Relaxed structures from a DFT study of interstitial H near the interface of SiO2 on Si0.75Ge0.25(110) strained to Si

They can include metastable forms and reference structures, such as a clean host or a free molecule. Learned potentials proposed many of the starting structures, and made any amorphous part.

A periodic cell (Ge24H7O73Si128, charge -1), relaxed in r2SCAN:
232
Lattice="10.8886 0 0 0 11.5491 0 -0.1192 0.8476 31.2664" pbc="T T T"
Si 7.922 2.191 0.538
Si 1.516 0.324 0.617
Si 1.494 4.097 0.57
Si 7.966 6.062 0.636
Si 2.861 6.03 0.675
Si 1.464 7.891 0.679
Si 2.732 9.873 0.712
Si 6.676 0.238 0.836
Si 2.91 2.214 0.756
Si 6.655 4.144 0.821
Si 6.737 8.042 0.848
Si 8.097 9.943 0.815
Si 9.297 1.942 2.446
Si 10.854 3.982 2.449
Si 0.038 0.259 2.495
H 8.217 0.621 2.49
Si 9.524 5.952 2.453
Ge 0.004 7.905 2.583
Si 9.567 9.895 2.614
Si 4.035 6.04 2.712
Si 4.007 9.915 2.693
Si 5.374 0.255 2.764
Si 4.047 2.168 2.78
Ge 5.406 4.111 2.816
Ge 5.404 7.99 2.793
Si 1.271 4.157 4.446
Si 1.246 0.272 4.537
Si 8.147 2.216 4.524
Si 8.209 6.042 4.476
Si 6.787 0.304 4.612
Ge 2.613 2.207 4.639
Si 2.671 6.032 4.604
Si 1.31 7.931 4.606
Ge 2.649 9.898 4.631
Ge 8.19 9.918 4.584
Si 6.85 4.144 4.68
Si 6.84 7.951 4.668
Si 10.846 0.25 6.503
Ge 9.472 2.187 6.507
Ge -0.001 4.154 6.481
Si 4.078 6.048 6.51
Si 9.503 6.083 6.453
Si -0.025 7.98 6.543
Si 5.458 0.248 6.555
Ge 4.077 2.202 6.585
Si 5.456 4.151 6.566
Si 5.441 7.97 6.565
Si 4.081 9.893 6.564
Si 9.51 9.89 6.569
Ge 8.128 6.061 8.414
Ge 1.343 0.268 8.465
Si 6.789 0.266 8.487
Si 2.703 2.221 8.526
Si 8.128 2.189 8.484
Si 1.338 4.11 8.475
Si 6.776 4.102 8.493
Ge 2.714 6.056 8.477
Si 1.33 7.998 8.477
Si 6.754 8.007 8.52
Si 2.735 9.872 8.499
Si 8.149 9.901 8.494
Si 9.488 2.188 10.406
Si -0.01 4.087 10.407
Si 4.077 6.088 10.43
Ge 9.542 6.062 10.394
Si 0.014 8.021 10.433
Si 9.512 9.903 10.414
Si -0.032 11.822 10.436
Ge 5.408 11.816 10.444
Si 4.012 2.202 10.463
Ge 5.417 4.127 10.458
Si 5.433 7.989 10.476
Si 4.036 9.864 10.467
Si 8.134 2.194 12.333
Si 2.681 2.189 12.395
Si 1.319 4.103 12.352
Si 6.781 4.097 12.414
Ge 2.678 6.067 12.354
Ge 8.137 6.054 12.384
Si 1.307 8.022 12.409
Si 6.745 7.994 12.436
Si 2.71 9.901 12.419
Ge 8.162 9.902 12.389
Si 1.345 11.807 12.359
Si 6.774 11.837 12.405
Si 4.056 2.174 14.307
Ge 9.52 2.22 14.265
Si 5.426 4.076 14.334
Si 0.01 4.155 14.301
Ge 4.098 6.069 14.336
Si 9.529 6.066 14.311
Si 5.42 11.828 14.328
Si -0.028 7.983 14.358
Si 5.428 8.035 14.398
Si 4.032 9.922 14.392
Si 9.485 9.869 14.379
Ge 0.017 11.783 14.35
Si 1.454 4.103 16.164
Ge 8.083 6.056 16.208
Si 2.775 2.17 16.265
Ge 8.203 2.197 16.286
Si 6.74 4.094 16.271
Si 2.728 6.038 16.272
Si 8.082 9.911 16.269
Si 6.757 11.83 16.262
Si 1.35 11.85 16.342
Ge 1.305 7.976 16.369
Si 6.695 8.02 16.393
Si 2.712 9.925 16.381
Si 0.192 4.198 18.086
Si 9.519 5.943 18.069
Si 4.11 2.181 18.216
Si 9.665 2.331 18.198
Si 5.439 4.111 18.236
Si 4.032 5.994 18.211
Si 9.409 9.974 18.182
Si 5.454 11.801 18.217
Si 10.666 7.979 18.262
Si -0.034 11.815 18.271
Si 5.293 7.947 18.37
Si 4.005 9.975 18.383
H 3.19 2.17 19.395
O 8.636 2.76 19.418
O 8.601 5.51 19.378
O 1.049 4.342 19.508
O 6.435 11.745 19.544
O 6.382 4.108 19.598
O 3.105 5.996 19.574
O 8.523 10.109 19.574
O 0.859 11.588 19.638
O 6.102 7.678 19.805
O 3.132 10.271 19.765
Si 7.958 4.135 19.952
Si 1.917 5.346 20.445
Si 0.282 7.931 20.543
Si 7.422 10.871 20.474
Si 1.781 10.653 20.59
O 1.014 6.555 21.026
O 1.082 9.261 21.018
H 9.848 7.967 21.195
Si 6.109 8.198 21.332
O 6.638 9.728 21.312
O 8.233 4.148 21.518
O 8.085 11.903 21.524
O 2.52 4.527 21.689
O 4.629 8.218 22.008
O 1.991 11.475 21.953
O 6.996 7.224 22.298
O 3.127 2.116 22.595
O 4.975 4.006 22.601
Si 3.379 3.706 22.757
Si 7.713 0.847 23.02
O 6.625 2.033 23.026
Si 8.732 4.614 22.961
O 9.197 6.173 23.019
Si 2.11 0.993 23.159
O 9.984 3.726 23.429
Si 8.115 7.293 23.488
O 0.729 1.705 23.621
Si 6.101 3.432 23.632
Si 4.452 8.345 23.616
O 8.428 8.889 23.646
O 9.055 1.283 23.778
O 7.024 11.18 23.797
O 7.392 4.386 23.866
O 3.214 9.293 23.986
Si 10.234 2.305 24.172
O 4.129 6.873 24.229
O 5.832 8.933 24.244
O 2.947 4.064 24.286
Si 7.239 9.723 24.415
O 2.699 11.789 24.469
O 0.791 10.095 24.817
H 0.352 9.251 24.94
Si 2.39 10.279 24.977
O 5.349 3.279 25.067
O 7.843 6.88 25.05
Si 3.901 3.807 25.584
O 10.155 2.565 25.773
Si 3.618 6.71 25.765
O 2.014 6.963 25.855
O 7.612 9.923 25.973
O 10.307 7.21 26.127
O 9.122 4.922 26.314
O 4.014 5.246 26.329
Si 8.833 6.513 26.288
O 3.261 2.69 26.537
O 2.858 10.032 26.51
H 6.733 12.266 26.506
O 4.372 7.865 26.592
Si 9.477 3.468 26.938
Si 0.818 7.046 26.942
Si 6.79 10.892 27.003
O 5.309 10.304 27.144
Si 4.076 9.299 27.289
O 8.111 2.841 27.548
O 8.153 7.064 27.637
O 1.356 1.319 27.789
O 0.864 5.755 27.88
O 1.049 8.305 27.911
Si 2.638 2.281 27.963
O 10.467 3.592 28.212
O 7.483 10.841 28.459
O 9.858 12.023 28.549
O 2.166 3.636 28.72
O 9.707 9.418 28.694
Si 0.782 4.468 28.838
O 7.25 4.977 28.808
O 3.715 1.469 28.857
Si 7.408 3.384 28.911
O 3.866 8.941 28.851
O 5.918 2.788 29.022
Si 7.397 6.563 28.975
Si 0.532 12.13 28.968
O 5.916 7.215 29.057
Si 0.377 9.186 29.075
O 1.12 10.626 29.124
Si 8.945 10.793 29.101
Si 4.803 2.036 29.918
Si 4.765 8.031 29.86
O 8.308 3.012 30.21
O 8.301 6.923 30.28
O 0.659 1.335 30.395
O 0.545 4.879 30.378
O 0.484 8.524 30.538
O 3.774 7.013 30.636
O 8.891 10.87 30.702
O 5.51 0.88 30.786
H 3.556 10.708 30.838
O 4.017 3.057 30.899
O 5.52 9.025 30.879
H 5.533 5.093 30.998

A periodic cell (Ge24H7O73Si128, charge -1), relaxed in r2SCAN:
232
Lattice="10.8886 0 0 0 11.5491 0 -0.1192 0.8476 31.2664" pbc="T T T"
Si 1.531 4.112 0.529
Si 1.557 0.353 0.573
Si 7.953 2.172 0.624
Si 7.99 6.089 0.625
Si 1.504 7.899 0.618
Si 2.941 2.229 0.745
Si 2.894 6.04 0.654
Si 2.758 9.89 0.686
Si 6.653 0.228 0.841
Si 6.705 4.148 0.834
Si 6.738 8.05 0.83
Si 8.104 9.952 0.771
Si 0.088 0.353 2.447
Si 9.524 2.212 2.431
Si 0.04 4.132 2.437
Si 9.521 6.034 2.45
Ge 0.074 7.934 2.53
Si 9.702 9.948 2.452
Si 4.034 6.055 2.703
Si 3.993 9.911 2.692
Si 5.352 0.256 2.755
Si 4.053 2.192 2.781
Ge 5.415 4.134 2.803
Ge 5.403 8.003 2.767
H 8.968 9.987 3.751
Si 8.175 2.198 4.431
Si 1.251 0.278 4.523
Si 1.286 4.158 4.478
Si 8.214 6.032 4.479
Si 6.743 0.364 4.604
Ge 2.624 2.207 4.649
Si 2.67 6.04 4.602
Si 1.308 7.943 4.598
Ge 2.643 9.904 4.637
Si 6.863 4.124 4.658
Si 6.765 7.863 4.68
Ge 7.533 9.906 5.495
Si 10.853 0.246 6.487
Ge 9.454 2.166 6.47
Ge 10.859 4.146 6.486
Si 4.034 6.01 6.536
Si 9.489 6.086 6.463
Si 10.862 7.974 6.535
Si 5.451 0.253 6.553
Ge 4.05 2.2 6.629
Si 5.451 4.131 6.553
Si 5.39 7.927 6.573
Si 4.085 9.887 6.558
Si 9.547 9.891 6.669
Ge 8.105 6.064 8.421
Ge 1.329 0.27 8.47
Si 6.791 0.253 8.478
Si 8.108 2.184 8.468
Si 1.287 4.099 8.502
Si 6.766 4.099 8.483
Ge 2.672 6.025 8.493
Si 1.319 7.991 8.476
Si 6.744 8.019 8.503
Si 2.717 9.871 8.483
Si 2.664 2.234 8.555
Si 8.16 9.898 8.55
Si 9.468 2.18 10.394
Si 10.841 4.084 10.425
Si 4.065 6.084 10.427
Ge 9.525 6.069 10.401
Si 0.003 8.022 10.44
Ge 5.403 11.819 10.433
Si 10.844 11.82 10.445
Si 4 2.203 10.469
Ge 5.407 4.126 10.452
Si 5.425 7.984 10.461
Si 4.028 9.863 10.451
Si 9.501 9.904 10.48
Si 8.115 2.188 12.32
Si 2.674 2.19 12.402
Si 1.308 4.102 12.353
Si 6.772 4.097 12.41
Ge 2.671 6.062 12.354
Ge 8.12 6.059 12.387
Si 1.304 8.018 12.405
Si 6.728 7.996 12.432
Si 2.703 9.9 12.406
Ge 8.15 9.899 12.431
Si 1.341 11.809 12.355
Si 6.759 11.831 12.403
Ge 9.511 2.216 14.248
Si 4.05 2.175 14.313
Si 5.422 4.073 14.334
Si -0.001 4.152 14.299
Ge 4.093 6.064 14.334
Si 9.521 6.065 14.309
Ge 0.01 11.781 14.347
Si 5.409 11.826 14.326
Si -0.034 7.981 14.355
Si 5.415 8.034 14.39
Si 4.021 9.921 14.383
Si 9.478 9.865 14.402
Si 1.447 4.099 16.16
Ge 8.075 6.056 16.203
Si 2.771 2.169 16.27
Ge 8.198 2.192 16.271
Si 6.737 4.091 16.27
Si 2.723 6.032 16.268
Si 8.073 9.909 16.283
Si 6.75 11.828 16.257
Si 1.345 11.85 16.338
Ge 1.304 7.971 16.362
Si 6.685 8.019 16.384
Si 2.704 9.924 16.373
Si 0.183 4.195 18.077
Si 9.513 5.942 18.061
Si 4.108 2.18 18.221
Si 9.66 2.325 18.181
Si 5.438 4.109 18.238
Si 4.029 5.989 18.206
Si 9.409 9.968 18.182
Si 5.45 11.797 18.212
Si 10.667 7.974 18.254
Si -0.037 11.812 18.265
Si 5.287 7.945 18.357
Si 3.999 9.972 18.372
H 3.193 2.17 19.404
O 8.619 2.751 19.393
O 8.598 5.508 19.373
O 1.037 4.341 19.502
O 6.437 11.729 19.535
O 6.378 4.112 19.606
O 3.102 5.991 19.57
O 8.537 10.095 19.585
O 0.852 11.589 19.639
O 6.109 7.682 19.789
O 3.125 10.266 19.757
Si 7.958 4.129 19.939
Si 1.909 5.343 20.436
Si 0.279 7.928 20.534
Si 7.428 10.863 20.465
Si 1.776 10.649 20.582
O 1.013 6.554 21.024
O 1.076 9.26 21.017
H 9.846 7.963 21.188
Si 6.113 8.195 21.315
O 6.647 9.724 21.314
O 8.266 4.125 21.502
O 8.095 11.903 21.508
O 2.51 4.517 21.678
O 1.993 11.469 21.95
O 4.629 8.218 21.983
O 6.99 7.216 22.288
O 3.132 2.111 22.596
O 4.974 4.004 22.577
Si 3.379 3.703 22.74
Si 8.745 4.61 22.943
Si 7.718 0.85 22.998
O 6.627 2.033 23.001
O 9.202 6.171 23.002
Si 2.113 0.986 23.154
O 9.995 3.731 23.439
Si 8.114 7.284 23.472
O 0.734 1.698 23.621
Si 6.108 3.434 23.601
Si 4.452 8.343 23.589
O 8.427 8.88 23.635
O 9.054 1.289 23.766
O 7.396 4.388 23.837
O 7.029 11.182 23.774
O 3.209 9.282 23.968
Si 10.238 2.301 24.166
O 4.138 6.867 24.201
O 5.827 8.938 24.221
O 2.957 4.071 24.27
Si 7.236 9.723 24.387
O 2.702 11.781 24.465
O 0.793 10.085 24.818
H 0.364 9.229 24.867
O 5.366 3.285 25.042
O 7.845 6.866 25.036
Si 2.393 10.268 24.965
Si 3.92 3.814 25.559
Si 3.634 6.709 25.738
O 10.156 2.547 25.771
O 2.031 6.97 25.834
O 7.599 9.928 25.948
O 10.318 7.176 26.087
O 9.108 4.897 26.311
O 4.031 5.249 26.31
Si 8.84 6.492 26.266
H 6.681 0.723 26.43
O 3.291 2.695 26.517
O 2.868 10.016 26.497
O 4.399 7.861 26.561
Si 9.489 3.452 26.938
Si 0.827 7.046 26.909
Si 6.776 10.912 26.958
O 5.311 10.301 27.158
Si 4.088 9.283 27.272
O 8.151 2.813 27.596
O 8.182 7.056 27.623
O 1.401 1.325 27.763
Si 2.673 2.297 27.943
O 0.889 5.766 27.862
O 1.028 8.317 27.869
O 10.498 3.594 28.198
O 7.496 10.914 28.399
O 9.891 12.052 28.506
O 2.196 3.649 28.702
O 9.702 9.452 28.669
O 3.756 1.503 28.848
Si 0.81 4.477 28.814
O 3.879 8.89 28.829
O 7.408 4.967 28.886
Si 0.562 12.142 28.934
O 5.95 2.854 29.029
Si 7.474 3.368 28.966
Si 7.457 6.565 28.979
O 5.952 7.165 29.043
Si 0.373 9.202 29.037
Si 8.951 10.839 29.048
O 1.134 10.632 29.093
Si 4.803 8 29.833
Si 4.835 2.089 29.903
O 8.32 2.926 30.286
O 8.341 6.991 30.278
O 0.689 1.352 30.358
O 0.564 4.885 30.355
O 0.494 8.533 30.497
O 3.836 6.98 30.638
O 8.862 10.932 30.645
O 5.555 0.926 30.757
O 5.56 9.02 30.827
H 3.602 10.744 30.828
O 4.056 3.099 30.896
H 5.629 5.046 30.968

A periodic cell (Ge24H7O73Si128, net moment 1 μB), relaxed in r2SCAN:
232
Lattice="10.8886 0 0 0 11.5491 0 -0.1192 0.8476 31.2664" pbc="T T T"
Si 1.49 4.101 0.547
Si 1.49 0.323 0.61
Si 7.933 2.164 0.626
Si 2.927 5.989 0.617
Si 7.984 6.102 0.623
Si 1.57 7.848 0.562
Si 2.732 9.887 0.696
Si 6.577 0.255 0.823
Si 2.885 2.218 0.773
Si 6.706 4.149 0.836
Si 6.705 8.045 0.831
Si 7.994 9.996 0.758
Si 0.011 0.355 2.505
Si 9.487 2.209 2.452
Si 0.014 4.108 2.456
Si 9.486 5.971 2.467
H 10.204 8.934 2.485
Ge 0.369 7.505 2.566
Si 9.317 10.211 2.633
Si 4.028 6.047 2.697
Si 3.99 9.907 2.688
Si 5.341 0.255 2.785
Si 4.045 2.191 2.783
Ge 5.414 4.13 2.804
Ge 5.396 7.995 2.787
Si 1.238 0.271 4.543
Si 8.159 2.197 4.465
Si 1.288 4.163 4.485
Si 8.205 6.056 4.5
Si 6.745 0.322 4.644
Ge 2.615 2.202 4.646
Si 2.716 6.017 4.624
Ge 2.649 9.907 4.631
Si 6.86 4.136 4.66
Si 1.369 7.909 4.668
Si 6.818 7.951 4.669
Ge 8.126 9.941 4.659
Si 10.854 0.254 6.512
Ge 9.465 2.175 6.48
Ge -0.014 4.15 6.493
Si 4.115 6.027 6.529
Si 9.499 6.084 6.471
Si 5.433 0.274 6.586
Ge 4.066 2.222 6.605
Si 5.492 4.135 6.573
Si 5.438 7.974 6.576
Si 10.859 7.977 6.554
Si 4.08 9.901 6.566
Si 9.519 9.898 6.587
Ge 8.125 6.063 8.429
Ge 1.346 0.272 8.475
Si 6.792 0.27 8.497
Si 2.695 2.23 8.543
Si 8.137 2.187 8.477
Si 1.33 4.114 8.486
Si 6.788 4.095 8.507
Ge 2.722 6.05 8.477
Si 1.338 7.996 8.481
Si 6.754 8.011 8.527
Si 2.736 9.875 8.502
Si 8.15 9.902 8.505
Si 9.496 2.187 10.401
Si -0.013 4.092 10.416
Si 4.078 6.087 10.434
Ge 9.543 6.066 10.406
Si 0.02 8.02 10.438
Si 9.517 9.903 10.421
Si -0.028 11.821 10.445
Si 4.014 2.205 10.472
Ge 5.419 4.127 10.465
Si 5.432 7.99 10.48
Si 4.037 9.865 10.471
Ge 5.407 11.818 10.451
Si 8.136 2.194 12.327
Si 2.682 2.191 12.402
Si 1.321 4.105 12.355
Si 6.784 4.096 12.42
Ge 2.681 6.067 12.359
Ge 8.135 6.057 12.392
Si 1.311 8.022 12.414
Si 6.745 7.996 12.439
Si 2.711 9.902 12.423
Ge 8.164 9.901 12.392
Si 1.349 11.808 12.366
Si 6.777 11.837 12.408
Si 4.058 2.175 14.313
Ge 9.522 2.22 14.26
Si 5.428 4.075 14.34
Si 0.01 4.155 14.301
Ge 4.103 6.069 14.338
Si 9.531 6.067 14.315
Si 5.421 11.828 14.33
Si -0.025 7.983 14.362
Si 5.428 8.037 14.4
Si 4.034 9.923 14.395
Si 9.489 9.868 14.38
Ge 0.019 11.784 14.355
Si 1.458 4.101 16.159
Ge 8.08 6.058 16.207
Si 2.779 2.17 16.271
Ge 8.203 2.196 16.279
Si 6.742 4.094 16.278
Si 2.73 6.037 16.27
Si 8.083 9.912 16.267
Si 6.758 11.83 16.261
Si 1.353 11.85 16.346
Ge 1.31 7.975 16.371
Si 6.695 8.023 16.394
Si 2.713 9.926 16.385
Si 0.188 4.197 18.074
Si 9.519 5.944 18.063
Si 4.114 2.183 18.224
Si 9.666 2.327 18.19
Si 5.442 4.113 18.249
Si 4.034 5.995 18.209
Si 9.413 9.969 18.178
Si 5.456 11.802 18.219
Si 10.67 7.976 18.262
Si -0.034 11.813 18.275
Si 5.292 7.949 18.37
Si 4.006 9.978 18.388
H 3.19 2.17 19.399
O 8.628 2.757 19.4
O 8.601 5.51 19.37
O 1.045 4.342 19.492
O 6.443 11.743 19.54
O 6.386 4.113 19.61
O 3.095 6.006 19.562
O 8.521 10.095 19.566
O 0.856 11.585 19.643
O 6.102 7.677 19.803
O 3.132 10.277 19.768
Si 7.965 4.134 19.949
Si 1.911 5.344 20.432
Si 0.282 7.928 20.545
Si 7.428 10.863 20.468
Si 1.78 10.651 20.596
O 1.009 6.547 21.025
O 1.088 9.255 21.02
H 9.848 7.968 21.197
Si 6.105 8.199 21.329
O 6.641 9.727 21.311
O 8.276 4.138 21.509
O 8.102 11.89 21.517
O 2.519 4.508 21.659
O 4.622 8.227 21.997
O 1.982 11.47 21.964
O 6.982 7.225 22.303
O 3.129 2.107 22.606
O 4.975 3.995 22.569
Si 3.38 3.7 22.732
Si 7.72 0.843 23.006
O 6.63 2.026 22.995
Si 8.74 4.612 22.961
O 9.188 6.177 23.028
Si 2.109 0.986 23.171
O 9.989 3.735 23.46
Si 8.097 7.288 23.495
O 0.736 1.705 23.645
Si 6.102 3.421 23.599
Si 4.439 8.346 23.604
O 8.411 8.882 23.675
O 9.058 1.285 23.767
O 7.386 4.38 23.843
O 7.031 11.185 23.798
O 3.186 9.273 23.98
Si 10.233 2.301 24.18
O 4.131 6.867 24.211
O 5.807 8.951 24.244
O 2.952 4.089 24.255
Si 7.22 9.729 24.423
O 2.701 11.777 24.48
H 0.355 9.232 24.842
O 0.783 10.091 24.848
O 5.346 3.264 25.035
Si 2.384 10.266 24.981
O 7.815 6.86 25.054
Si 3.904 3.809 25.545
Si 3.63 6.697 25.747
O 10.134 2.537 25.788
O 2.026 6.95 25.858
O 7.566 9.935 25.99
O 10.309 7.162 26.061
O 9.083 4.889 26.312
O 4.03 5.235 26.311
Si 8.833 6.485 26.262
O 3.239 2.696 26.487
O 2.87 10.012 26.512
H 6.626 12.263 26.498
O 4.393 7.847 26.574
Si 9.458 3.446 26.945
Si 0.804 7.051 26.907
Si 6.746 10.902 27.019
Si 4.066 9.257 27.299
O 5.298 10.267 27.257
O 8.115 2.812 27.606
O 8.214 7.056 27.636
O 1.359 1.331 27.775
O 0.988 8.342 27.847
Si 2.628 2.314 27.918
O 0.83 5.798 27.901
O 10.458 3.6 28.213
O 7.474 10.917 28.463
O 9.863 12.056 28.549
O 2.158 3.67 28.676
O 9.673 9.455 28.721
O 3.723 1.537 28.821
Si 0.77 4.487 28.819
O 7.422 4.974 28.916
O 3.829 8.827 28.85
Si 7.452 3.374 28.977
Si 7.481 6.572 28.983
O 5.982 7.187 29.038
Si 0.353 9.203 29.039
Si 0.539 12.145 28.951
O 5.916 2.897 29.064
O 1.111 10.635 29.115
Si 8.931 10.845 29.102
Si 4.791 7.951 29.828
Si 4.768 2.135 29.895
O 8.298 2.908 30.294
O 8.356 6.999 30.292
O 0.67 1.35 30.382
O 0.536 4.868 30.373
O 0.495 8.512 30.494
O 3.879 6.861 30.611
O 8.867 10.94 30.712
O 5.446 0.968 30.775
H 3.564 10.776 30.828
O 3.959 3.125 30.888
O 5.487 8.978 30.864
H 5.621 5.034 30.98

A periodic cell (Ge24H7O73Si128, net moment 1 μB), relaxed in r2SCAN:
232
Lattice="10.8886 0 0 0 11.5491 0 -0.1192 0.8476 31.2664" pbc="T T T"
Si 1.525 4.112 0.53
Si 1.569 0.364 0.554
Si 7.958 2.179 0.626
Si 2.897 6.042 0.638
Si 7.993 6.093 0.619
Si 1.509 7.901 0.593
Si 2.95 2.239 0.736
Si 2.758 9.895 0.67
Si 8.105 9.961 0.727
Si 6.709 4.153 0.831
Si 6.742 8.052 0.823
Si 6.658 0.238 0.862
Si 9.794 9.944 2.302
Si 0.109 0.371 2.439
Si 9.518 2.209 2.442
Si 0.034 4.136 2.445
Si 9.512 6.043 2.454
Ge 0.101 7.916 2.524
Si 4.032 6.065 2.698
Si 3.99 9.916 2.68
Si 5.351 0.255 2.778
Si 4.052 2.193 2.78
Ge 5.411 4.138 2.797
Ge 5.405 8.014 2.769
H 8.969 9.96 3.641
Si 1.243 0.277 4.533
Si 8.174 2.193 4.457
Si 1.286 4.169 4.484
Si 8.21 6.045 4.491
Ge 2.617 2.21 4.644
Si 2.672 6.055 4.601
Si 1.304 7.955 4.611
Ge 2.649 9.91 4.63
Si 6.718 0.351 4.658
Si 6.858 4.129 4.653
Si 6.745 7.879 4.706
Ge 7.878 9.896 5.032
Si 10.843 0.251 6.5
Ge 9.457 2.175 6.484
Ge -0.025 4.154 6.492
Si 4.041 6.021 6.533
Si 9.487 6.089 6.472
Si 10.854 7.978 6.548
Si 5.415 0.281 6.595
Ge 4.039 2.227 6.62
Si 5.462 4.143 6.557
Si 5.382 7.943 6.603
Si 4.069 9.899 6.567
Si 9.519 9.893 6.694
Ge 8.111 6.061 8.432
Ge 1.325 0.266 8.477
Si 6.778 0.268 8.505
Si 8.112 2.19 8.476
Si 1.294 4.105 8.504
Si 6.762 4.101 8.497
Ge 2.68 6.035 8.497
Si 1.318 7.994 8.486
Si 6.736 8.004 8.534
Si 2.719 9.873 8.502
Si 2.666 2.23 8.556
Si 8.132 9.9 8.571
Si 9.468 2.182 10.405
Si 10.846 4.083 10.43
Si 4.059 6.081 10.441
Ge 9.523 6.064 10.413
Si 0 8.018 10.447
Si 10.839 11.818 10.45
Si 3.994 2.201 10.478
Ge 5.402 4.122 10.464
Si 5.414 7.982 10.486
Si 4.021 9.861 10.471
Si 9.497 9.9 10.475
Ge 5.391 11.815 10.457
Si 8.115 2.186 12.332
Si 2.666 2.186 12.41
Si 1.304 4.098 12.363
Si 6.767 4.091 12.421
Ge 2.664 6.06 12.366
Ge 8.117 6.052 12.398
Si 1.297 8.015 12.417
Si 6.726 7.989 12.447
Si 2.695 9.897 12.422
Ge 8.144 9.895 12.432
Si 1.333 11.804 12.367
Si 6.758 11.83 12.416
Si 4.044 2.169 14.319
Ge 9.508 2.212 14.259
Si -0.004 4.147 14.309
Si 5.415 4.068 14.343
Ge 4.087 6.059 14.344
Si 9.518 6.059 14.318
Si 5.403 11.822 14.335
Si -0.039 7.975 14.366
Si 5.41 8.028 14.403
Si 4.017 9.916 14.395
Si 9.476 9.861 14.404
Ge 0.005 11.777 14.358
Si 1.444 4.093 16.168
Ge 8.07 6.049 16.21
Si 2.766 2.163 16.277
Ge 8.193 2.188 16.279
Si 6.731 4.086 16.281
Si 2.717 6.027 16.277
Si 8.068 9.904 16.282
Si 1.342 11.844 16.347
Si 6.746 11.823 16.263
Ge 1.299 7.965 16.373
Si 6.683 8.013 16.392
Si 2.699 9.918 16.383
Si 0.18 4.189 18.088
Si 9.51 5.936 18.067
Si 4.103 2.173 18.23
Si 9.657 2.319 18.189
Si 4.024 5.985 18.216
Si 9.406 9.959 18.182
Si 5.444 11.791 18.218
Si 5.431 4.103 18.252
Si 10.663 7.967 18.263
Si -0.043 11.805 18.274
Si 5.284 7.938 18.365
Si 3.997 9.965 18.381
H 3.181 2.161 19.406
O 8.607 2.746 19.389
O 8.585 5.503 19.369
O 1.036 4.335 19.508
O 6.435 11.725 19.535
O 6.371 4.106 19.616
O 3.092 5.991 19.574
O 8.525 10.084 19.575
O 0.85 11.579 19.641
O 6.111 7.674 19.788
O 3.121 10.26 19.76
Si 7.953 4.124 19.945
Si 1.905 5.338 20.446
Si 0.275 7.923 20.545
Si 7.426 10.856 20.466
Si 1.774 10.643 20.59
O 1.003 6.546 21.03
O 1.075 9.253 21.023
H 9.838 7.963 21.191
Si 6.111 8.187 21.317
O 6.643 9.717 21.311
O 8.28 4.12 21.501
O 8.103 11.899 21.498
O 2.509 4.513 21.685
O 4.623 8.209 21.976
O 1.993 11.466 21.953
O 6.988 7.208 22.288
O 3.136 2.106 22.598
O 4.975 4.004 22.577
Si 3.382 3.698 22.745
Si 8.752 4.609 22.945
Si 7.722 0.851 22.987
O 6.635 2.037 22.985
O 9.205 6.171 23.001
Si 2.117 0.983 23.158
O 10 3.73 23.446
Si 8.113 7.28 23.471
O 0.737 1.696 23.623
Si 6.114 3.433 23.595
Si 4.443 8.338 23.582
O 8.422 8.877 23.629
O 9.056 1.286 23.761
O 7.4 4.391 23.832
O 7.024 11.181 23.753
O 3.198 9.274 23.961
Si 10.24 2.296 24.165
O 4.137 6.864 24.201
O 5.819 8.939 24.208
O 2.964 4.062 24.278
Si 7.228 9.724 24.369
O 2.704 11.775 24.469
H 0.361 9.224 24.826
O 0.787 10.084 24.821
O 5.378 3.28 25.039
O 7.848 6.864 25.037
Si 2.388 10.261 24.962
Si 3.937 3.812 25.56
Si 3.643 6.706 25.74
O 10.158 2.537 25.773
O 2.04 6.968 25.848
O 7.58 9.938 25.931
O 10.324 7.166 26.085
O 9.109 4.891 26.313
O 4.045 5.247 26.311
Si 8.845 6.486 26.261
H 6.614 0.732 26.362
O 3.321 2.696 26.532
O 2.864 10.004 26.495
O 4.411 7.857 26.563
Si 9.496 3.446 26.936
Si 0.829 7.047 26.912
Si 6.747 10.935 26.917
O 5.303 10.301 27.178
Si 4.084 9.276 27.27
O 8.16 2.809 27.605
O 8.194 7.049 27.625
O 1.423 1.327 27.763
Si 2.689 2.303 27.95
O 0.891 5.774 27.878
O 1.015 8.321 27.873
O 10.505 3.592 28.197
O 7.494 10.984 28.344
O 9.906 12.076 28.476
O 2.202 3.652 28.712
O 9.686 9.476 28.653
Si 0.814 4.476 28.813
O 3.873 8.878 28.831
O 3.759 1.509 28.873
O 7.414 4.965 28.906
Si 0.57 12.151 28.922
O 5.969 2.841 29.048
Si 7.489 3.366 28.972
Si 7.47 6.563 28.977
Si 0.354 9.213 29.027
Si 8.941 10.877 28.994
O 5.967 7.17 29.053
O 1.126 10.637 29.099
Si 4.804 7.993 29.828
Si 4.842 2.097 29.918
O 8.335 2.927 30.298
O 8.353 6.991 30.282
O 0.685 1.358 30.353
O 0.563 4.878 30.361
O 0.467 8.549 30.497
O 3.846 6.961 30.633
O 8.813 10.981 30.588
O 5.54 0.935 30.799
O 5.541 9.013 30.843
H 3.61 10.746 30.819
O 4.074 3.126 30.905
H 5.634 5.053 30.967
